Relaxed surfaces of HfTiPd4Mg2Cd2 (C2/m)

Miller indices refer to the conventional cell with roughly a = 15.9 Å, b = 3.4 Å, c = 6.6 Å, beta = 102.2°. A slab's termination, or an adsorbate's site, needn't be the most stable one. Unless it was free, the lattice is the bulk crystal's, which may come from another functional.

A (100) slab (2 Cd, 1 Hf, 2 Mg, 4 Pd and 1 Ti atoms), relaxed in RPBE:
10
Lattice="3.4378 0 0 0 6.7444 0 0 0 21.1079" pbc="T T F"
Cd 0 6.676 7.448
Mg 0 3.313 7.496
Pd 1.719 1.634 9.062
Pd 1.719 4.985 9.067
Hf 0 3.31 10.554
Ti 0 6.682 10.554
Pd 1.719 1.635 12.041
Pd 1.719 4.985 12.046
Mg 0 3.307 13.612
Cd 0 6.688 13.659

A (100) slab with H added as an adsorbate (4 Cd, 1 H, 2 Hf, 4 Mg, 8 Pd and 2 Ti atoms), relaxed in RPBE with the first 12 atoms held:
21
Lattice="-6.8756 0 0 -3.4378 -6.7444 0 0 0 21.1079" pbc="T T F"
Mg -6.876 -3.431 6.246
Mg -3.438 -3.431 6.246
Cd -6.876 -0.068 6.198
Cd -3.438 -0.068 6.198
Pd -8.595 -5.11 7.812
Pd -5.157 -5.11 7.812
Pd -5.157 -1.76 7.817
Pd -1.719 -1.76 7.817
Hf -6.876 -3.435 9.304
Hf -3.438 -3.435 9.304
Ti -6.876 -0.062 9.304
Ti -3.438 -0.062 9.304
Pd -8.69 -5.132 10.706
Pd -5.062 -5.132 10.706
Pd -5.119 -1.76 10.812
Pd -1.756 -1.76 10.812
Mg -3.438 -3.42 12.338
Cd -6.876 -6.675 12.446
Mg -6.876 -3.665 12.435
Cd -6.876 -0.136 12.357
H -6.876 -5.194 13.754

A (100) slab with H added as an adsorbate (4 Cd, 1 H, 2 Hf, 4 Mg, 8 Pd and 2 Ti atoms), relaxed in RPBE with the first 12 atoms held:
21
Lattice="-6.8756 0 0 -3.4378 -6.7444 0 0 0 21.1079" pbc="T T F"
Mg -6.876 -3.431 6.246
Mg -3.438 -3.431 6.246
Cd -6.876 -0.068 6.198
Cd -3.438 -0.068 6.198
Pd -8.595 -5.11 7.812
Pd -5.157 -5.11 7.812
Pd -5.157 -1.76 7.817
Pd -1.719 -1.76 7.817
Hf -6.876 -3.435 9.304
Hf -3.438 -3.435 9.304
Ti -6.876 -0.062 9.304
Ti -3.438 -0.062 9.304
Pd -8.597 -5.254 10.669
Pd -1.721 -1.614 10.671
Pd -5.151 -5.016 10.839
Pd -5.152 -1.854 10.84
Cd -6.874 -0.066 12.348
Cd -3.437 -0.058 12.348
Mg -7.083 -3.436 12.45
Mg -3.229 -3.433 12.451
H -8.593 -3.434 13.689

A (100) slab with CO added as an adsorbate (1 C, 4 Cd, 2 Hf, 4 Mg, 1 O, 8 Pd and 2 Ti atoms), relaxed in RPBE with the first 12 atoms held:
22
Lattice="-6.8756 0 0 -3.4378 -6.7444 0 0 0 21.1079" pbc="T T F"
Mg -6.876 -3.431 6.246
Mg -3.438 -3.431 6.246
Cd -6.876 -0.068 6.198
Cd -3.438 -0.068 6.198
Pd -8.595 -5.11 7.812
Pd -5.157 -5.11 7.812
Pd -5.157 -1.76 7.817
Pd -1.719 -1.76 7.817
Hf -6.876 -3.435 9.304
Hf -3.438 -3.435 9.304
Ti -6.876 -0.062 9.304
Ti -3.438 -0.062 9.304
Pd -8.585 -5.108 10.771
Pd -5.165 -5.104 10.774
Pd -5.166 -1.766 10.776
Pd -1.709 -1.761 10.772
Mg -6.878 -3.435 12.344
Mg -3.438 -3.435 12.384
Cd -6.875 -0.051 12.368
Cd -3.438 -0.073 12.368
C -3.4 -3.435 14.618
O -3.374 -3.436 15.772
